Relaxed structures from a DFT study of the reaction P(SiH3)3(g) + Cl* → P(SiH3)2* + SiH3Cl(g) (exchange with a surface group; the two bonds swap partners) at a surface Si atom on Cl-covered Si(111)

They can include metastable forms, forms that only their symmetry keeps from distorting, and reference structures, such as a clean host or a free molecule. Many lattices were held, and may come from another functional. Learned potentials proposed many of the starting structures, and made any amorphous part.

A slab (9 Cl, 18 H, 1 P and 75 Si atoms), relaxed in r2SCAN+rVV10 with the first 27 atoms held:
103
Lattice="11.5311 0 0 -5.7655 9.9862 0 0 0 32.5" pbc="T T F"
H 0 0 6
H 3.844 0 6
H 7.687 0 6
H -1.922 3.329 6
H 1.922 3.329 6
H 5.765 3.329 6
H -3.844 6.657 6
H 0 6.657 6
H 3.844 6.657 6
Si 0 0 7.49
Si 3.844 0 7.49
Si 7.687 0 7.49
Si -1.922 3.329 7.49
Si 1.922 3.329 7.49
Si 5.765 3.329 7.49
Si -3.844 6.657 7.49
Si 0 6.657 7.49
Si 3.844 6.657 7.49
Si 0 2.219 8.275
Si 3.844 2.219 8.275
Si 7.687 2.219 8.275
Si -1.922 5.548 8.275
Si 1.922 5.548 8.275
Si 5.766 5.548 8.275
Si -3.844 8.877 8.275
Si 0 8.877 8.275
Si 3.844 8.877 8.275
Si 0.001 2.217 10.623
Si 3.845 2.218 10.623
Si 7.689 2.218 10.623
Si -1.921 5.546 10.622
Si 1.924 5.546 10.622
Si 5.767 5.546 10.623
Si -3.842 8.875 10.622
Si 0.001 8.876 10.622
Si 3.845 8.875 10.623
Si 1.924 1.107 11.405
Si 5.768 1.107 11.407
Si 9.611 1.107 11.407
Si 0.002 4.436 11.405
Si 3.846 4.436 11.407
Si 7.69 4.437 11.407
Si -1.92 7.765 11.405
Si 1.924 7.765 11.405
Si 5.768 7.766 11.405
Si 1.925 1.105 13.756
Si 5.768 1.105 13.758
Si 9.611 1.105 13.758
Si 0.003 4.434 13.756
Si 3.847 4.434 13.757
Si 7.692 4.435 13.758
Si -1.92 7.763 13.755
Si 1.925 7.763 13.756
Si 5.77 7.764 13.756
Si -1.918 3.324 14.542
Si 1.926 3.324 14.54
Si 5.77 3.325 14.541
Si -3.84 6.653 14.544
Si 0.003 6.653 14.537
Si 3.849 6.654 14.538
Si -5.762 9.982 14.543
Si -1.918 9.981 14.542
Si 1.925 9.981 14.544
Si -1.918 3.322 16.897
Si 1.927 3.32 16.893
Si 5.771 3.323 16.896
Si -3.841 6.652 16.9
Si 0.002 6.652 16.891
Si 3.849 6.652 16.891
Si -5.762 9.98 16.899
Si -1.918 9.979 16.896
Si 1.926 9.98 16.899
Si 0.005 2.214 17.667
Si 3.85 2.212 17.663
Si 7.693 2.213 17.667
Si -1.917 5.541 17.664
Si 1.926 5.542 17.65
Si 5.768 5.541 17.667
Si -3.839 8.871 17.669
Si 0.005 8.868 17.666
Si 3.849 8.869 17.667
Cl 0.017 2.218 19.727
Cl 3.847 2.212 19.721
Cl 7.698 2.21 19.728
Cl -1.911 5.536 19.726
Cl 5.761 5.539 19.73
Cl 1.929 5.551 19.71
Cl -3.835 8.871 19.73
Cl 0.005 8.859 19.727
Cl 3.851 8.858 19.728
H 0.213 5.929 22.291
H 3.473 6.223 22.354
P 2.066 3.529 22.719
H -0.955 3.906 22.922
H 4.939 4.466 23.146
Si 0.238 4.747 23.187
Si 3.593 5.074 23.286
H 1.046 1.351 24.593
Si 2.123 2.37 24.638
H 0.198 5.211 24.598
H 3.436 1.685 24.729
H 3.431 5.565 24.679
H 1.935 3.216 25.844

A slab (9 Cl, 18 H, 1 P and 75 Si atoms), relaxed in r2SCAN+rVV10 with the first 27 atoms held:
103
Lattice="11.5311 0 0 -5.7655 9.9862 0 0 0 32.5" pbc="T T F"
H 0 0 6
H 3.844 0 6
H 7.687 0 6
H -1.922 3.329 6
H 1.922 3.329 6
H 5.765 3.329 6
H -3.844 6.657 6
H 0 6.657 6
H 3.844 6.657 6
Si 0 0 7.49
Si 3.844 0 7.49
Si 7.687 0 7.49
Si -1.922 3.329 7.49
Si 1.922 3.329 7.49
Si 5.765 3.329 7.49
Si -3.844 6.657 7.49
Si 0 6.657 7.49
Si 3.844 6.657 7.49
Si 0 2.219 8.275
Si 3.844 2.219 8.275
Si 7.687 2.219 8.275
Si -1.922 5.548 8.275
Si 1.922 5.548 8.275
Si 5.766 5.548 8.275
Si -3.844 8.877 8.275
Si 0 8.877 8.275
Si 3.844 8.877 8.275
Si 0.003 2.223 10.621
Si 3.844 2.222 10.623
Si 7.689 2.216 10.616
Si -1.919 5.543 10.62
Si 1.921 5.546 10.622
Si 5.761 5.546 10.623
Si -3.845 8.874 10.636
Si 0.002 8.873 10.622
Si 3.837 8.868 10.621
Si 1.922 1.116 11.409
Si 5.767 1.108 11.397
Si 9.613 1.103 11.386
Si 0.004 4.441 11.416
Si 3.84 4.44 11.417
Si 7.687 4.436 11.393
Si -1.913 7.757 11.408
Si 1.917 7.758 11.418
Si 5.755 7.762 11.412
Si 5.772 1.109 13.742
Si 9.617 1.098 13.727
Si 7.688 4.433 13.738
Si 1.927 1.13 13.76
Si 0.007 4.441 13.773
Si 3.839 4.448 13.773
Si -1.903 7.747 13.76
Si 1.914 7.751 13.776
Si 5.744 7.761 13.766
Si 0.011 0.002 14.523
Si 5.768 3.329 14.528
Si 9.61 3.312 14.505
Si 7.682 6.656 14.502
Si -1.919 9.975 14.495
Si 1.932 9.983 14.513
Si 1.925 3.347 14.589
Si 0.009 6.642 14.619
Si 3.825 6.654 14.602
Si 9.602 3.3 16.846
Si 7.667 6.656 16.84
Si -1.924 9.967 16.829
Si 5.765 3.331 16.878
Si 1.93 9.984 16.857
Si 5.765 9.976 16.871
Si 1.909 3.356 16.963
Si 0.017 6.625 17.011
Si 3.77 6.628 16.981
Si 3.844 2.191 17.594
Si 7.68 2.209 17.647
Si -1.971 5.51 17.605
Si 5.751 5.557 17.636
Si -3.838 8.867 17.624
Si 0.005 8.897 17.626
Si -0.01 2.207 17.651
Si 3.848 8.883 17.657
Si 1.896 5.521 17.96
Cl -2.203 5.319 19.644
Cl 3.911 2.054 19.651
Cl 7.688 2.197 19.706
Cl -0.013 2.265 19.715
Cl 5.819 5.594 19.698
Cl -3.788 8.849 19.688
Cl 0.076 9.132 19.67
Cl 3.955 9.082 19.707
P 2.134 6.008 20.192
H -0.752 7.044 21.075
H 4.327 4.165 21.525
H 2.104 3.148 21.588
Si 2.877 4.407 21.608
Si 0.326 6.175 21.556
H -0.202 4.85 21.967
H 3.497 7.719 22.613
H 0.959 6.82 22.73
Cl 1.673 9.958 22.732
H 4.557 9.9 22.764
H 2.605 5.09 22.898
Si 3.445 9.055 23.245
H 3.489 8.931 24.717

A slab (9 Cl, 18 H, 1 P and 75 Si atoms), relaxed in r2SCAN+rVV10 with the first 27 atoms held:
103
Lattice="11.5311 0 0 -5.7655 9.9862 0 0 0 32.5" pbc="T T F"
H 0 0 6
H 3.844 0 6
H 7.687 0 6
H -1.922 3.329 6
H 1.922 3.329 6
H 5.765 3.329 6
H -3.844 6.657 6
H 0 6.657 6
H 3.844 6.657 6
Si 0 0 7.49
Si 3.844 0 7.49
Si 7.687 0 7.49
Si -1.922 3.329 7.49
Si 1.922 3.329 7.49
Si 5.765 3.329 7.49
Si -3.844 6.657 7.49
Si 0 6.657 7.49
Si 3.844 6.657 7.49
Si 0 2.219 8.275
Si 3.844 2.219 8.275
Si 7.687 2.219 8.275
Si -1.922 5.548 8.275
Si 1.922 5.548 8.275
Si 5.766 5.548 8.275
Si -3.844 8.877 8.275
Si 0 8.877 8.275
Si 3.844 8.877 8.275
Si 0 2.218 10.623
Si 3.844 2.218 10.623
Si 7.688 2.218 10.623
Si -1.922 5.547 10.622
Si 1.922 5.547 10.622
Si 5.765 5.547 10.623
Si -3.844 8.876 10.623
Si 0 8.876 10.622
Si 3.844 8.876 10.622
Si 1.922 1.109 11.407
Si 5.766 1.108 11.407
Si 9.61 1.108 11.405
Si 0.001 4.437 11.405
Si 3.844 4.437 11.407
Si 7.688 4.437 11.406
Si -1.921 7.766 11.405
Si 1.923 7.766 11.404
Si 5.766 7.766 11.405
Si 1.923 1.108 13.758
Si 5.767 1.107 13.758
Si 9.609 1.107 13.756
Si 0.001 4.436 13.756
Si 3.844 4.436 13.758
Si 7.688 4.436 13.757
Si -1.921 7.766 13.755
Si 1.923 7.765 13.754
Si 5.765 7.765 13.756
Si -1.92 3.326 14.538
Si 1.922 3.327 14.544
Si 5.766 3.326 14.541
Si -3.843 6.655 14.538
Si 0.002 6.656 14.538
Si 3.844 6.655 14.542
Si -5.765 9.985 14.542
Si -1.921 9.984 14.542
Si 1.923 9.982 14.542
Si 1.921 3.325 16.899
Si 5.766 3.324 16.896
Si 9.609 3.324 16.891
Si 0.002 6.655 16.892
Si 3.844 6.653 16.897
Si 7.687 6.654 16.89
Si -1.921 9.983 16.896
Si 1.922 9.981 16.897
Si 5.765 9.984 16.897
Si -0.002 2.216 17.667
Si 3.845 2.215 17.667
Si 7.689 2.214 17.663
Si -1.92 5.545 17.653
Si 1.922 5.544 17.665
Si 5.768 5.544 17.662
Si -3.843 8.872 17.661
Si 0 8.872 17.666
Si 3.845 8.872 17.666
Cl -0.008 2.22 19.73
Cl 3.844 2.212 19.728
Cl 7.696 2.227 19.721
Cl -1.912 5.547 19.713
Cl 1.919 5.547 19.727
Cl 5.778 5.546 19.722
Cl -3.842 8.865 19.723
Cl -0.005 8.87 19.727
Cl 3.847 8.872 19.727
H -0.631 4.431 22.335
H -2.51 7.287 22.315
H 6.61 7.274 22.552
P 7.867 4.483 22.758
Si -3.65 6.709 23.069
Si -1.558 4.145 23.457
H -1.421 2.723 23.857
H -3.511 7.074 24.503
H -1.195 5.006 24.612
Si 6.889 3.984 24.715
H 5.556 4.637 24.747
H 6.714 2.514 24.794
H 7.675 4.441 25.889

A slab (9 Cl, 18 H, 1 P and 75 Si atoms), relaxed in r2SCAN+rVV10 with the first 27 atoms held:
103
Lattice="11.5311 0 0 -5.7655 9.9862 0 0 0 32.5" pbc="T T F"
H 0 0 6
H 3.844 0 6
H 7.687 0 6
H -1.922 3.329 6
H 1.922 3.329 6
H 5.765 3.329 6
H -3.844 6.657 6
H 0 6.657 6
H 3.844 6.657 6
Si 0 0 7.49
Si 3.844 0 7.49
Si 7.687 0 7.49
Si -1.922 3.329 7.49
Si 1.922 3.329 7.49
Si 5.765 3.329 7.49
Si -3.844 6.657 7.49
Si 0 6.657 7.49
Si 3.844 6.657 7.49
Si 0 2.219 8.275
Si 3.844 2.219 8.275
Si 7.687 2.219 8.275
Si -1.922 5.548 8.275
Si 1.922 5.548 8.275
Si 5.766 5.548 8.275
Si -3.844 8.877 8.275
Si 0 8.877 8.275
Si 3.844 8.877 8.275
Si 0.001 2.219 10.622
Si 3.844 2.219 10.623
Si 7.688 2.219 10.623
Si -1.922 5.547 10.622
Si 1.923 5.547 10.622
Si 5.766 5.548 10.623
Si -3.843 8.876 10.622
Si 0.001 8.877 10.622
Si 3.845 8.876 10.622
Si 1.922 1.109 11.405
Si 5.767 1.109 11.407
Si 9.611 1.109 11.405
Si 0.001 4.437 11.406
Si 3.845 4.438 11.408
Si 7.689 4.438 11.408
Si -1.921 7.766 11.405
Si 1.923 7.766 11.405
Si 5.767 7.767 11.407
Si 1.924 1.11 13.755
Si 5.768 1.109 13.758
Si 9.613 1.108 13.756
Si 0.002 4.436 13.756
Si 3.846 4.437 13.759
Si 7.691 4.436 13.76
Si -1.92 7.766 13.756
Si 1.925 7.766 13.756
Si 5.769 7.765 13.758
Si 3.845 0 14.537
Si -1.918 3.326 14.543
Si 1.925 3.328 14.544
Si 5.769 3.327 14.546
Si -3.84 6.655 14.543
Si 0.003 6.655 14.538
Si 3.847 6.656 14.542
Si -5.761 9.984 14.542
Si 1.926 9.985 14.54
Si 0.005 0 16.898
Si 3.844 0.002 16.89
Si 7.693 -0.001 16.893
Si -1.918 3.326 16.899
Si 1.926 3.329 16.9
Si 5.769 3.328 16.903
Si -3.84 6.656 16.897
Si 0.003 6.654 16.891
Si 3.847 6.658 16.897
Si 0.001 8.876 17.648
Si 0.005 2.218 17.669
Si 3.847 2.218 17.668
Si 7.692 2.216 17.669
Si -1.918 5.546 17.663
Si 1.925 5.549 17.667
Si 5.769 5.549 17.669
Si -3.838 8.875 17.668
Si 3.849 8.877 17.665
Cl 0.007 2.224 19.73
Cl 3.846 2.216 19.73
Cl 7.696 2.212 19.731
Cl -1.915 5.547 19.724
Cl 1.918 5.564 19.728
Cl 5.769 5.56 19.73
Cl -3.828 8.873 19.729
Cl -0.009 8.884 19.708
Cl 3.839 8.876 19.723
H 5.798 0.735 22.266
H -1.37 7.682 22.325
H -0.086 5.636 22.485
P 1.626 8.163 22.808
Si -0.277 6.992 23.055
Si 6.512 0.149 23.426
H 7.62 1.05 23.831
H -0.667 6.863 24.483
H 5.56 0.019 24.559
Si 2.471 7.638 24.822
H 2.601 6.162 24.902
H 3.815 8.253 24.942
H 1.623 8.11 25.946

A slab (8 Cl, 15 H, 1 P and 74 Si atoms), relaxed in r2SCAN+rVV10 with the first 27 atoms held:
98
Lattice="11.5311 0 0 -5.7655 9.9862 0 0 0 32.5" pbc="T T F"
H 0 0 6
H 3.844 0 6
H 7.687 0 6
H -1.922 3.329 6
H 1.922 3.329 6
H 5.765 3.329 6
H -3.844 6.657 6
H 0 6.657 6
H 3.844 6.657 6
Si 0 0 7.49
Si 3.844 0 7.49
Si 7.687 0 7.49
Si -1.922 3.329 7.49
Si 1.922 3.329 7.49
Si 5.765 3.329 7.49
Si -3.844 6.657 7.49
Si 0 6.657 7.49
Si 3.844 6.657 7.49
Si 0 2.219 8.275
Si 3.844 2.219 8.275
Si 7.687 2.219 8.275
Si -1.922 5.548 8.275
Si 1.922 5.548 8.275
Si 5.766 5.548 8.275
Si -3.844 8.877 8.275
Si 0 8.877 8.275
Si 3.844 8.877 8.275
Si 0.004 2.224 10.621
Si 3.844 2.223 10.624
Si 7.69 2.217 10.616
Si -1.918 5.543 10.619
Si 1.922 5.547 10.622
Si 5.762 5.548 10.623
Si -3.842 8.874 10.635
Si 0.003 8.874 10.622
Si 3.839 8.869 10.621
Si 1.924 1.116 11.408
Si 5.769 1.109 11.396
Si 9.615 1.104 11.387
Si 0.005 4.442 11.416
Si 3.841 4.442 11.416
Si 7.688 4.436 11.394
Si -1.911 7.757 11.408
Si 1.919 7.759 11.418
Si 5.758 7.764 11.413
Si 5.774 1.11 13.742
Si 9.621 1.099 13.728
Si 7.69 4.432 13.738
Si 1.928 1.13 13.76
Si 0.007 4.444 13.773
Si 3.84 4.45 13.772
Si -1.901 7.748 13.76
Si 1.917 7.753 13.776
Si 5.748 7.762 13.766
Si 0.014 0.002 14.527
Si 5.768 3.329 14.525
Si 9.612 3.312 14.506
Si 7.687 6.656 14.503
Si -1.916 9.976 14.494
Si 1.935 9.985 14.514
Si 1.925 3.348 14.584
Si 0.011 6.646 14.62
Si 3.83 6.657 14.6
Si 9.609 3.3 16.848
Si 7.675 6.654 16.84
Si -1.92 9.967 16.829
Si 5.767 3.329 16.876
Si 1.941 9.984 16.858
Si 5.77 9.974 16.876
Si 1.91 3.355 16.956
Si 0.021 6.631 17.014
Si 3.778 6.63 16.978
Si 3.844 2.191 17.591
Si 7.684 2.212 17.643
Si -1.963 5.51 17.611
Si 5.758 5.555 17.631
Si -3.832 8.864 17.625
Si 0.013 8.905 17.626
Si -0.004 2.205 17.654
Si 3.855 8.882 17.669
Si 1.903 5.52 17.946
Cl 3.882 2.059 19.65
Cl -2.191 5.308 19.65
Cl 7.679 2.216 19.704
Cl -0.005 2.265 19.719
Cl 5.835 5.594 19.692
Cl -3.78 8.843 19.688
Cl 3.95 9.085 19.718
Cl 0.079 9.162 19.671
P 2.163 6.008 20.169
H -0.736 7.042 21.019
H 4.336 4.15 21.512
Si 0.372 6.237 21.541
H 2.095 3.183 21.63
Si 2.893 4.427 21.608
H -0.128 4.931 22.041
H 1.007 6.976 22.659
H 2.65 5.151 22.883
